Relaxed structures from a DFT study of these cases:
- the reaction BuPO3H2 → O2P(OH)Bu* + H* (by O-H scission; BuPO3H2 = butylphosphonic acid) on amorphous Al2O3 with 7.2 OH per nm²
- the reaction OH* + BuPO3H2 → O2P(OH)Bu* + H2O (BuPO3H2 = butylphosphonic acid) on amorphous Al2O3 with 7.2 OH per nm²
- butylphosphonic acid adsorbed on amorphous Al2O3 with 7.2 OH per nm²

They can include metastable forms and reference structures, such as a clean host or a free molecule. Learned potentials proposed many of the starting structures, and made any amorphous part.

A slab (Al36C4H25O64P), relaxed in r2SCAN+rVV10 with the first 52 atoms held:
130
Lattice="10.3634 0 0 -0.0736 10.699 0 0 0 35" pbc="T T F"
H 0.559 4.656 6
H 9.607 0.713 6.198
H 5.632 10.403 6.731
O 0.467 5.129 6.828
O 9.748 10.666 6.761
H 9.216 6.821 7.071
O 5.081 10.394 7.52
H 5.85 3.325 7.611
H 1.074 0.032 7.696
O 8.667 6.339 7.703
O 9.895 2.857 7.856
O 7.309 9.059 7.923
O 7.394 1.112 8.008
O 5.21 2.731 8.013
O 2.407 3.369 8.13
Al 9.449 4.684 8.081
Al 1.776 5.05 8.104
O 2.843 6.349 8.106
Al 8.641 10.293 8.097
O 1.708 0.529 8.281
Al 1.059 2.227 8.485
Al 5.694 1.061 8.626
O 7.882 4.029 8.639
O 9.609 8.793 8.656
Al 8.473 2.212 8.85
Al 5.698 9.097 8.78
Al 8.071 7.672 8.858
O 3.776 9.044 9.201
Al 3.864 3.176 9.336
O 0.419 4.942 9.326
O 9.387 0.712 9.424
Al 3.141 7.388 9.432
O 4.031 1.361 9.509
O 6.329 7.542 9.528
Al 2.936 10.63 9.5
O 5.972 10.427 9.972
Al 6.879 4.149 10.114
O 0.801 2.328 10.245
O 5.134 4.168 10.174
Al 10.305 8.272 10.16
O 1.593 7.613 10.329
O 9.011 7.104 10.36
O 7.605 2.534 10.503
O 2.728 4.054 10.619
Al 0.226 0.58 10.739
O 4.096 6.629 10.674
Al 0.954 4.024 10.782
O 1.936 10.629 10.955
O 7.274 5.504 11.122
Al 5.875 6.843 11.183
O 9.971 9.604 11.252
Al 4.009 4.947 11.604
Al 8.892 5.944 11.713
Al 5.894 10.144 11.652
O 10.029 4.52 11.922
Al 8.039 1.839 12.101
Al 1.987 7.261 12.068
O 9.738 1.302 12.208
O 6.361 8.46 12.204
O 4.386 10.55 12.516
O 6.865 0.62 12.576
O 2.449 5.627 12.557
O 5.227 5.975 12.612
O 0.27 7.4 12.638
Al 2.552 10.381 12.678
O 4.523 3.587 12.803
Al 10.098 9.106 12.901
O 2.758 8.511 13.046
O 2.291 1.438 13.329
O 7.745 3.139 13.296
O 8.6 5.905 13.5
O 0.909 10.206 13.496
Al 0.385 1.186 13.718
Al 3.525 2.539 13.793
Al 6.052 3.334 13.821
Al 9.53 4.299 13.751
Al 7.054 8.463 13.889
O 8.802 8.577 13.935
Al 5.342 0.213 14.072
Al 2.186 5.38 14.284
Al 5.125 6.123 14.31
O 0.052 2.847 14.361
Al 9.881 6.972 14.405
O 5.078 1.905 14.497
O 0.479 5.43 14.544
O 2.574 3.703 14.797
O 3.463 6.515 14.849
O 6.63 9.978 14.77
H 1.663 3.326 14.945
O 6.021 4.703 14.915
O 6.417 7.168 14.882
Al 2.829 8.307 14.91
O 3.879 9.968 14.92
O 9.52 0.676 14.993
O 0.971 7.971 15.112
O 8.663 4.23 15.584
Al 7.414 5.722 15.626
Al 8.029 10.61 15.702
Al 9.298 2.337 15.77
H 3.887 10.016 15.893
O 8.889 6.797 15.957
H 0.835 8.23 16.033
H 9.358 4.566 16.18
O 7.705 1.576 16.282
H 8.667 7.655 16.39
O 2.971 8.549 16.67
H 7.1 2.084 16.908
O 8.369 9.354 16.86
O 10.317 2.698 17.122
H 4.036 5.618 17.085
H 3.034 7.787 17.245
O 6.866 5.605 17.328
H 3.703 3.94 17.459
H 1.677 5.376 17.53
H 8.802 9.583 17.682
O 6.372 3.097 17.806
C 3.745 4.943 17.895
H 10.019 2.583 18.024
P 6.424 4.496 18.298
C 2.353 5.334 18.392
H 2.382 6.346 18.817
H 1.785 3.35 19.021
C 4.831 4.978 18.971
C 1.779 4.367 19.419
H 4.92 5.98 19.404
O 7.469 4.57 19.52
H 7.849 5.451 19.602
H 0.746 4.621 19.665
H 4.612 4.282 19.785
H 2.35 4.376 20.349

A slab (Al36C4H23O63P), relaxed in r2SCAN+rVV10 with the first 52 atoms held:
127
Lattice="10.3634 0 0 -0.0736 10.699 0 0 0 35" pbc="T T F"
H 0.559 4.656 6
H 9.607 0.713 6.198
H 5.632 10.403 6.731
O 0.467 5.129 6.828
O 9.748 10.666 6.761
H 9.216 6.821 7.071
O 5.081 10.394 7.52
H 5.85 3.325 7.611
H 1.074 0.032 7.696
O 8.667 6.339 7.703
O 9.895 2.857 7.856
O 7.309 9.059 7.923
O 7.394 1.112 8.008
O 5.21 2.731 8.013
O 2.407 3.369 8.13
Al 9.449 4.684 8.081
Al 1.776 5.05 8.104
O 2.843 6.349 8.106
Al 8.641 10.293 8.097
O 1.708 0.529 8.281
Al 1.059 2.227 8.485
Al 5.694 1.061 8.626
O 7.882 4.029 8.639
O 9.609 8.793 8.656
Al 8.473 2.212 8.85
Al 5.698 9.097 8.78
Al 8.071 7.672 8.858
O 3.776 9.044 9.201
Al 3.864 3.176 9.336
O 0.419 4.942 9.326
O 9.387 0.712 9.424
Al 3.141 7.388 9.432
O 4.031 1.361 9.509
O 6.329 7.542 9.528
Al 2.936 10.63 9.5
O 5.972 10.427 9.972
Al 6.879 4.149 10.114
O 0.801 2.328 10.245
O 5.134 4.168 10.174
Al 10.305 8.272 10.16
O 1.593 7.613 10.329
O 9.011 7.104 10.36
O 7.605 2.534 10.503
O 2.728 4.054 10.619
Al 0.226 0.58 10.739
O 4.096 6.629 10.674
Al 0.954 4.024 10.782
O 1.936 10.629 10.955
O 7.274 5.504 11.122
Al 5.875 6.843 11.183
O 9.971 9.604 11.252
Al 4.009 4.947 11.604
Al 5.881 10.098 11.637
Al 8.891 5.925 11.705
O 10.061 4.548 11.939
Al 8.034 1.835 12.088
Al 2.003 7.173 12.069
O 9.74 1.307 12.198
O 6.397 8.461 12.203
O 6.883 0.561 12.574
O 5.273 5.972 12.611
Al 2.565 10.429 12.647
O 4.426 10.543 12.592
O 2.555 5.642 12.725
O 0.306 7.436 12.664
O 4.558 3.569 12.75
O 2.776 8.56 12.871
Al 10.141 9.137 12.891
O 7.619 3.11 13.184
O 2.328 1.444 13.261
O 8.637 5.938 13.501
O 0.934 10.232 13.527
Al 0.393 1.218 13.711
Al 3.538 2.561 13.743
Al 6.033 3.395 13.799
Al 9.745 4.357 13.822
Al 7.128 8.53 13.881
Al 5.573 0.356 13.957
O 8.874 8.634 13.963
O 0.237 2.878 14.349
Al 5.201 6.207 14.304
Al 10.024 7.059 14.449
O 5.092 1.937 14.501
O 0.554 5.519 14.51
Al 2.835 8.323 14.623
Al 2.283 5.44 14.747
H 1.675 3.312 14.773
O 2.633 3.666 14.771
O 6.566 7.175 14.807
O 6.655 10.01 14.813
O 9.415 0.832 14.898
O 6.062 4.763 14.926
O 3.623 6.734 14.877
Al 7.703 5.649 15.095
O 3.746 9.773 15.095
O 1.154 8.006 15.168
O 8.673 4.155 15.351
Al 8.087 10.65 15.73
Al 9.282 2.506 15.762
O 8.923 6.778 15.929
H 3.685 10.043 16.017
H 1.186 7.935 16.217
H 8.63 7.624 16.335
O 7.68 1.59 16.359
O 2.202 5.425 16.625
O 8.46 9.391 16.858
H 7.219 1.82 17.166
O 10.196 2.408 17.225
H 0.584 2.99 17.334
H 9.215 9.517 17.439
H 10.016 5.171 17.487
O 1.521 7.716 17.577
P 1.702 6.241 17.812
C 0.175 5.49 18.393
H 7.849 5.491 18.446
H 9.52 7.358 18.651
H 0.411 4.581 18.957
H 3.226 5.246 18.963
O 2.79 6.104 18.982
C 9.63 6.417 19.196
C 8.249 5.808 19.418
H 7.172 7.684 19.463
H 8.34 4.897 20.019
C 7.285 6.786 20.076
H 6.294 6.35 20.215
H 10.088 6.669 20.158
H 7.653 7.099 21.056

A slab (Al36C4H23O63P), relaxed in r2SCAN+rVV10 with the first 52 atoms held:
127
Lattice="10.3634 0 0 -0.0736 10.699 0 0 0 35" pbc="T T F"
H 0.559 4.656 6
H 9.607 0.713 6.198
H 5.632 10.403 6.731
O 0.467 5.129 6.828
O 9.748 10.666 6.761
H 9.216 6.821 7.071
O 5.081 10.394 7.52
H 5.85 3.325 7.611
H 1.074 0.032 7.696
O 8.667 6.339 7.703
O 9.895 2.857 7.856
O 7.309 9.059 7.923
O 7.394 1.112 8.008
O 5.21 2.731 8.013
O 2.407 3.369 8.13
Al 9.449 4.684 8.081
Al 1.776 5.05 8.104
O 2.843 6.349 8.106
Al 8.641 10.293 8.097
O 1.708 0.529 8.281
Al 1.059 2.227 8.485
Al 5.694 1.061 8.626
O 7.882 4.029 8.639
O 9.609 8.793 8.656
Al 8.473 2.212 8.85
Al 5.698 9.097 8.78
Al 8.071 7.672 8.858
O 3.776 9.044 9.201
Al 3.864 3.176 9.336
O 0.419 4.942 9.326
O 9.387 0.712 9.424
Al 3.141 7.388 9.432
O 4.031 1.361 9.509
O 6.329 7.542 9.528
Al 2.936 10.63 9.5
O 5.972 10.427 9.972
Al 6.879 4.149 10.114
O 0.801 2.328 10.245
O 5.134 4.168 10.174
Al 10.305 8.272 10.16
O 1.593 7.613 10.329
O 9.011 7.104 10.36
O 7.605 2.534 10.503
O 2.728 4.054 10.619
Al 0.226 0.58 10.739
O 4.096 6.629 10.674
Al 0.954 4.024 10.782
O 1.936 10.629 10.955
O 7.274 5.504 11.122
Al 5.875 6.843 11.183
O 9.971 9.604 11.252
Al 4.009 4.947 11.604
Al 5.867 10.121 11.642
Al 8.892 5.921 11.694
O 10.055 4.541 11.94
Al 8.004 1.818 12.092
Al 2.01 7.221 12.1
O 9.725 1.315 12.2
O 6.362 8.459 12.203
O 4.382 10.542 12.541
O 6.862 0.553 12.592
O 5.29 5.932 12.58
O 2.52 5.638 12.686
O 0.288 7.436 12.653
Al 2.537 10.414 12.659
O 4.528 3.574 12.782
Al 10.127 9.139 12.895
O 2.739 8.566 13.021
O 7.605 3.108 13.186
O 2.312 1.444 13.286
O 8.624 5.933 13.496
O 0.896 10.256 13.524
Al 0.377 1.235 13.709
Al 3.513 2.564 13.774
Al 6.016 3.348 13.811
Al 9.73 4.349 13.813
Al 7.105 8.535 13.864
Al 5.402 0.253 14.035
O 8.849 8.63 13.956
Al 5.223 6.179 14.255
O 0.235 2.889 14.364
Al 9.972 7.041 14.413
O 5.059 1.911 14.515
O 0.543 5.527 14.493
Al 2.279 5.455 14.601
O 3.641 6.69 14.743
H 1.656 3.334 14.82
O 2.617 3.692 14.812
O 6.564 7.159 14.785
Al 2.898 8.354 14.847
O 6.64 10 14.808
O 9.423 0.85 14.933
O 6.045 4.74 14.942
O 3.924 9.913 15.006
Al 7.692 5.636 15.094
O 1.038 8.079 15.124
O 8.661 4.155 15.344
Al 8.058 10.665 15.7
Al 9.277 2.523 15.779
O 8.906 6.768 15.935
H 0.841 8.315 16.039
H 4.029 10.028 15.959
H 8.594 7.615 16.318
O 7.66 1.594 16.358
O 2.202 5.731 16.56
O 3.018 8.184 16.744
O 8.438 9.403 16.833
H 7.155 1.834 17.134
O 10.167 2.493 17.265
H 4.61 5.446 17.264
H 0.38 3.237 17.441
P 2.928 6.784 17.369
H 8.917 9.611 17.636
O 4.414 6.285 17.699
H 0.151 7.105 18.121
H 0.904 8.667 18.461
C 0.769 7.648 18.846
C 2.14 6.978 18.961
H 8.425 8.026 19.343
H 2.049 5.98 19.401
H 2.808 7.561 19.601
H 9.257 9.515 19.821
C 9.085 8.469 20.093
C 0.039 7.712 20.184
H 10.221 6.692 20.539
H 0.689 8.187 20.927
H 8.555 8.468 21.046

A slab (Al36H14O61), relaxed in r2SCAN+rVV10 with the first 52 atoms held:
111
Lattice="10.3634 0 0 -0.0736 10.699 0 0 0 35" pbc="T T F"
H 0.559 4.656 6
H 9.607 0.713 6.198
H 5.632 10.403 6.731
O 0.467 5.129 6.828
O 9.748 10.666 6.761
H 9.216 6.821 7.071
O 5.081 10.394 7.52
H 5.85 3.325 7.611
H 1.074 0.032 7.696
O 8.667 6.339 7.703
O 9.895 2.857 7.856
O 7.309 9.059 7.923
O 7.394 1.112 8.008
O 5.21 2.731 8.013
O 2.407 3.369 8.13
Al 9.449 4.684 8.081
Al 1.776 5.05 8.104
O 2.843 6.349 8.106
Al 8.641 10.293 8.097
O 1.708 0.529 8.281
Al 1.059 2.227 8.485
Al 5.694 1.061 8.626
O 7.882 4.029 8.639
O 9.609 8.793 8.656
Al 8.473 2.212 8.85
Al 5.698 9.097 8.78
Al 8.071 7.672 8.858
O 3.776 9.044 9.201
Al 3.864 3.176 9.336
O 0.419 4.942 9.326
O 9.387 0.712 9.424
Al 3.141 7.388 9.432
O 4.031 1.361 9.509
O 6.329 7.542 9.528
Al 2.936 10.63 9.5
O 5.972 10.427 9.972
Al 6.879 4.149 10.114
O 0.801 2.328 10.245
O 5.134 4.168 10.174
Al 10.305 8.272 10.16
O 1.593 7.613 10.329
O 9.011 7.104 10.36
O 7.605 2.534 10.503
O 2.728 4.054 10.619
Al 0.226 0.58 10.739
O 4.096 6.629 10.674
Al 0.954 4.024 10.782
O 1.936 10.629 10.955
O 7.274 5.504 11.122
Al 5.875 6.843 11.183
O 9.971 9.604 11.252
Al 4.009 4.947 11.604
Al 5.887 10.123 11.642
Al 8.892 5.934 11.7
O 10.054 4.546 11.953
Al 8.015 1.818 12.088
Al 1.987 7.267 12.083
O 9.744 1.33 12.21
O 6.371 8.449 12.191
O 4.387 10.534 12.501
O 6.89 0.553 12.576
O 2.475 5.649 12.569
O 5.234 5.972 12.621
O 0.264 7.42 12.662
Al 2.551 10.396 12.689
O 4.512 3.569 12.77
Al 10.093 9.123 12.898
O 2.731 8.533 13.064
O 7.631 3.125 13.179
O 2.306 1.427 13.322
O 8.611 5.926 13.511
O 0.876 10.225 13.533
Al 0.396 1.205 13.711
Al 3.491 2.588 13.832
Al 6.011 3.333 13.782
Al 9.67 4.358 13.808
Al 7.06 8.505 13.872
Al 5.34 0.232 14.046
O 8.811 8.618 13.961
O 0.301 2.914 14.344
Al 2.265 5.353 14.312
Al 5.127 6.14 14.325
O 5.069 1.911 14.497
O 0.546 5.51 14.533
Al 9.955 7.036 14.459
H 1.246 3.25 14.659
O 2.62 3.737 14.799
O 6.487 7.144 14.806
O 6.616 9.99 14.786
O 9.393 0.921 14.919
O 6.044 4.714 14.918
O 3.489 6.567 14.879
Al 2.843 8.334 14.934
O 3.879 9.99 14.906
Al 7.64 5.626 15.094
O 0.977 8.043 15.173
O 8.652 4.134 15.342
Al 8.043 10.65 15.652
Al 9.168 2.509 15.863
O 8.852 6.737 15.942
H 3.882 10.062 15.878
H 0.824 8.377 16.065
H 8.568 7.582 16.348
O 7.609 1.556 16.363
O 3.002 8.617 16.69
O 8.491 9.414 16.787
H 7.002 1.768 17.072
O 10.114 2.462 17.292
H 3.026 7.876 17.293
H 0.331 3.184 17.528
H 8.968 9.668 17.579

A slab (Al36H14O61), relaxed in r2SCAN+rVV10 with the first 52 atoms held:
111
Lattice="10.3634 0 0 -0.0736 10.699 0 0 0 35" pbc="T T F"
H 0.559 4.656 6
H 9.607 0.713 6.198
H 5.632 10.403 6.731
O 0.467 5.129 6.828
O 9.748 10.666 6.761
H 9.216 6.821 7.071
O 5.081 10.394 7.52
H 5.85 3.325 7.611
H 1.074 0.032 7.696
O 8.667 6.339 7.703
O 9.895 2.857 7.856
O 7.309 9.059 7.923
O 7.394 1.112 8.008
O 5.21 2.731 8.013
O 2.407 3.369 8.13
Al 9.449 4.684 8.081
Al 1.776 5.05 8.104
O 2.843 6.349 8.106
Al 8.641 10.293 8.097
O 1.708 0.529 8.281
Al 1.059 2.227 8.485
Al 5.694 1.061 8.626
O 7.882 4.029 8.639
O 9.609 8.793 8.656
Al 8.473 2.212 8.85
Al 5.698 9.097 8.78
Al 8.071 7.672 8.858
O 3.776 9.044 9.201
Al 3.864 3.176 9.336
O 0.419 4.942 9.326
O 9.387 0.712 9.424
Al 3.141 7.388 9.432
O 4.031 1.361 9.509
O 6.329 7.542 9.528
Al 2.936 10.63 9.5
O 5.972 10.427 9.972
Al 6.879 4.149 10.114
O 0.801 2.328 10.245
O 5.134 4.168 10.174
Al 10.305 8.272 10.16
O 1.593 7.613 10.329
O 9.011 7.104 10.36
O 7.605 2.534 10.503
O 2.728 4.054 10.619
Al 0.226 0.58 10.739
O 4.096 6.629 10.674
Al 0.954 4.024 10.782
O 1.936 10.629 10.955
O 7.274 5.504 11.122
Al 5.875 6.843 11.183
O 9.971 9.604 11.252
Al 4.009 4.947 11.604
Al 5.877 10.12 11.641
Al 8.894 5.928 11.706
O 10.07 4.554 11.959
Al 8.004 1.816 12.093
Al 1.99 7.277 12.08
O 9.726 1.317 12.2
O 6.367 8.452 12.193
O 4.379 10.544 12.498
O 6.869 0.553 12.584
O 2.477 5.652 12.566
O 5.234 5.975 12.62
O 0.281 7.433 12.67
Al 2.545 10.4 12.686
O 4.49 3.604 12.81
Al 10.099 9.138 12.902
O 2.747 8.531 13.067
O 7.6 3.119 13.176
O 2.297 1.443 13.295
O 8.628 5.929 13.514
O 0.888 10.242 13.526
Al 0.37 1.227 13.715
Al 3.503 2.549 13.797
Al 6.01 3.342 13.811
Al 9.706 4.349 13.835
Al 7.071 8.514 13.872
Al 5.358 0.233 14.037
O 8.82 8.612 13.955
Al 2.26 5.395 14.297
Al 5.144 6.153 14.323
O 0.225 2.89 14.366
O 5.055 1.912 14.496
Al 9.954 7.05 14.459
O 0.561 5.527 14.555
H 1.61 3.336 14.825
O 2.576 3.713 14.802
O 6.5 7.151 14.803
O 6.616 9.987 14.792
O 9.405 0.846 14.926
O 6.037 4.726 14.933
O 3.498 6.553 14.883
Al 2.852 8.347 14.935
O 3.882 10.002 14.904
Al 7.655 5.63 15.101
O 0.989 8.056 15.176
O 8.65 4.155 15.354
Al 8.027 10.661 15.684
Al 9.24 2.508 15.781
O 8.86 6.758 15.945
H 3.901 10.074 15.875
H 0.833 8.384 16.07
O 7.605 1.598 16.302
H 8.565 7.602 16.348
O 3.038 8.608 16.688
O 8.425 9.417 16.829
H 7.075 1.838 17.063
O 10.128 2.425 17.259
H 3.049 7.867 17.291
H 0.169 3.209 17.626
H 8.946 9.655 17.598

A slab (Al36C4H23O63P), relaxed in r2SCAN+rVV10 with the first 52 atoms held:
127
Lattice="10.3634 0 0 -0.0736 10.699 0 0 0 35" pbc="T T F"
H 0.559 4.656 6
H 9.607 0.713 6.198
H 5.632 10.403 6.731
O 0.467 5.129 6.828
O 9.748 10.666 6.761
H 9.216 6.821 7.071
O 5.081 10.394 7.52
H 5.85 3.325 7.611
H 1.074 0.032 7.696
O 8.667 6.339 7.703
O 9.895 2.857 7.856
O 7.309 9.059 7.923
O 7.394 1.112 8.008
O 5.21 2.731 8.013
O 2.407 3.369 8.13
Al 9.449 4.684 8.081
Al 1.776 5.05 8.104
O 2.843 6.349 8.106
Al 8.641 10.293 8.097
O 1.708 0.529 8.281
Al 1.059 2.227 8.485
Al 5.694 1.061 8.626
O 7.882 4.029 8.639
O 9.609 8.793 8.656
Al 8.473 2.212 8.85
Al 5.698 9.097 8.78
Al 8.071 7.672 8.858
O 3.776 9.044 9.201
Al 3.864 3.176 9.336
O 0.419 4.942 9.326
O 9.387 0.712 9.424
Al 3.141 7.388 9.432
O 4.031 1.361 9.509
O 6.329 7.542 9.528
Al 2.936 10.63 9.5
O 5.972 10.427 9.972
Al 6.879 4.149 10.114
O 0.801 2.328 10.245
O 5.134 4.168 10.174
Al 10.305 8.272 10.16
O 1.593 7.613 10.329
O 9.011 7.104 10.36
O 7.605 2.534 10.503
O 2.728 4.054 10.619
Al 0.226 0.58 10.739
O 4.096 6.629 10.674
Al 0.954 4.024 10.782
O 1.936 10.629 10.955
O 7.274 5.504 11.122
Al 5.875 6.843 11.183
O 9.971 9.604 11.252
Al 4.009 4.947 11.604
Al 5.927 10.092 11.642
Al 8.869 5.952 11.71
O 10.059 4.592 11.929
Al 8.024 1.792 12.068
Al 1.993 7.293 12.096
O 9.752 1.31 12.224
O 6.402 8.401 12.184
O 4.416 10.511 12.481
O 6.96 0.491 12.571
O 2.481 5.668 12.574
O 5.239 5.971 12.63
O 4.522 3.548 12.73
O 0.282 7.515 12.723
Al 2.571 10.4 12.691
Al 10.086 9.201 12.916
O 2.758 8.546 13.07
O 7.612 3.065 13.165
O 2.36 1.432 13.308
O 8.69 6.046 13.513
O 0.895 10.269 13.547
Al 0.457 1.267 13.701
Al 6.011 3.337 13.731
Al 3.526 2.593 13.829
Al 9.753 4.435 13.771
Al 7.048 8.425 13.874
Al 5.315 0.199 14.037
O 8.765 8.924 14.046
O 0.422 2.996 14.149
Al 2.344 5.365 14.326
Al 5.183 6.108 14.342
O 5.096 1.894 14.484
Al 10.045 7.03 14.457
H 1.312 3.295 14.552
O 0.628 5.533 14.566
O 6.522 9.891 14.747
O 2.731 3.764 14.82
O 6.041 4.659 14.902
O 3.547 6.591 14.881
O 6.546 7.089 14.888
Al 2.879 8.347 14.944
O 3.803 10.052 14.9
O 9.509 1.016 15.026
O 8.707 4.125 15.193
O 1.017 8.091 15.193
Al 7.605 5.565 15.435
Al 8.146 10.463 15.367
Al 8.795 2.488 15.817
H 3.806 10.144 15.869
O 9 6.817 15.957
O 7.412 1.353 16.082
H 0.85 8.42 16.085
H 6.486 1.548 16.244
H 8.707 7.686 16.335
O 3.079 8.616 16.702
O 8.589 9.4 16.692
O 7.42 5.059 17.231
H 3.143 7.863 17.287
H 9.703 6.002 17.384
O 9.029 3.028 17.515
H 8.387 9.657 17.592
H 5.975 3.16 17.935
P 8.525 4.388 18.044
O 9.739 5.387 18.159
H 4.007 1.73 18.476
H 5.491 0.792 18.677
C 5.748 2.928 18.979
C 4.926 1.649 19.059
H 5.156 3.776 19.339
H 7.611 1.961 19.456
C 7.943 4.07 19.703
C 7.039 2.833 19.788
H 7.427 4.971 20.045
H 4.647 1.418 20.09
H 8.83 3.942 20.33
H 6.791 2.661 20.84
